Relaxed structures: Fd-3m C(111) on R-3m Bi2GeTe4(0001)

3 cells of C(111) on 1 of Bi2GeTe4(0001), with [11-2] along [1-210]; the film is strained by −0.6% and −0.6% in the plane and +0.2% along its normal. The learned potential PET-MAD placed the film on the substrate, for up to three pairs of terminations. DFT then relaxed up to 6 Å on each side of the interface, with the rest of the substrate held and the rest of the film rigid, and the same atoms of each slab alone.

The interface (Bi4C42Ge2H3Te8), relaxed in r2SCAN+rVV10:
59
Lattice="4.3326 0 0 -2.1663 3.7521 0 0 0 56" pbc="T T F"
Te 2.169 1.252 7.401
Bi 0.006 0.002 9.144
Te 0.002 2.503 11.252
Ge 2.166 1.251 12.889
Te 0 0 14.536
Bi 0 2.501 16.629
Te 2.166 1.251 18.374
Te 0 0 21.496
Bi 0 2.501 23.241
Te 2.166 1.251 25.334
Ge 0 0 26.981
Te 0.053 2.463 28.621
Bi 2.175 1.244 30.74
Te -2.108 3.721 32.585
C 2.891 0.034 34.685
C 0.675 1.258 34.674
C 2.844 2.57 34.672
C 2.137 1.286 35.038
C -0.026 2.538 35.057
C 4.302 0.039 35.195
C 4.306 0.037 36.725
C 2.14 1.287 36.693
C -0.027 2.537 36.692
C 1.421 0.036 37.203
C 3.582 1.29 37.204
C 1.415 2.535 37.204
C 1.417 0.036 38.752
C 3.584 1.286 38.752
C 1.417 2.537 38.752
C 2.861 0.036 39.267
C 0.695 1.286 39.267
C 2.861 2.537 39.267
C 2.861 0.036 40.811
C 0.695 1.286 40.811
C 2.861 2.537 40.811
C 4.306 0.036 41.326
C 2.139 1.286 41.326
C -0.027 2.537 41.326
C 4.306 0.036 42.87
C 2.139 1.286 42.87
C -0.027 2.537 42.87
C 1.417 0.036 43.384
C 3.584 1.286 43.384
C 1.417 2.537 43.384
C 1.418 0.035 44.922
C 3.584 1.286 44.922
C 1.418 2.537 44.922
C 2.862 0.035 45.435
C 0.696 1.286 45.435
C 2.862 2.537 45.435
C 2.862 0.035 46.978
C 0.696 1.285 46.978
C 2.863 2.536 46.978
C 4.307 0.035 47.463
C 2.14 1.286 47.463
C -0.026 2.536 47.463
H 4.308 0.035 48.563
H 2.141 1.286 48.563
H -0.025 2.537 48.563

The strained slab of Fd-3m C(111) alone (C42H3), relaxed in r2SCAN+rVV10:
45
Lattice="4.3326 0 0 -2.1663 3.7521 0 0 0 28" pbc="T T F"
C -0.289 2.047 6.96
C 0.448 0.867 7.081
C 2.653 2.095 7.08
C 1.897 0.898 7.545
C 1.956 3.365 7.544
C 0.391 3.224 7.603
C 2.094 1.243 9.167
C 0.041 2.619 9.155
C 2.156 3.709 9.167
C 3.595 1.271 9.577
C 1.42 0.015 9.707
C 1.429 2.512 9.707
C 1.426 0.015 11.222
C 3.592 1.265 11.222
C 1.426 2.516 11.222
C 2.87 0.015 11.737
C 0.704 1.265 11.737
C 2.87 2.516 11.737
C 2.87 0.015 13.281
C 0.704 1.265 13.281
C 2.87 2.516 13.281
C 4.314 0.015 13.796
C 2.148 1.265 13.796
C -0.018 2.516 13.796
C 4.314 0.015 15.34
C 2.148 1.265 15.34
C -0.018 2.516 15.34
C 1.426 0.015 15.854
C 3.592 1.265 15.854
C 1.426 2.516 15.854
C 1.427 0.014 17.392
C 3.593 1.265 17.392
C 1.426 2.516 17.392
C 2.871 0.014 17.905
C 0.705 1.265 17.905
C 2.871 2.516 17.905
C 2.871 0.014 19.448
C 0.705 1.264 19.448
C 2.871 2.515 19.448
C 4.316 0.014 19.933
C 2.149 1.265 19.933
C -0.017 2.515 19.933
H 4.317 0.014 21.033
H 2.15 1.265 21.033
H -0.016 2.516 21.033
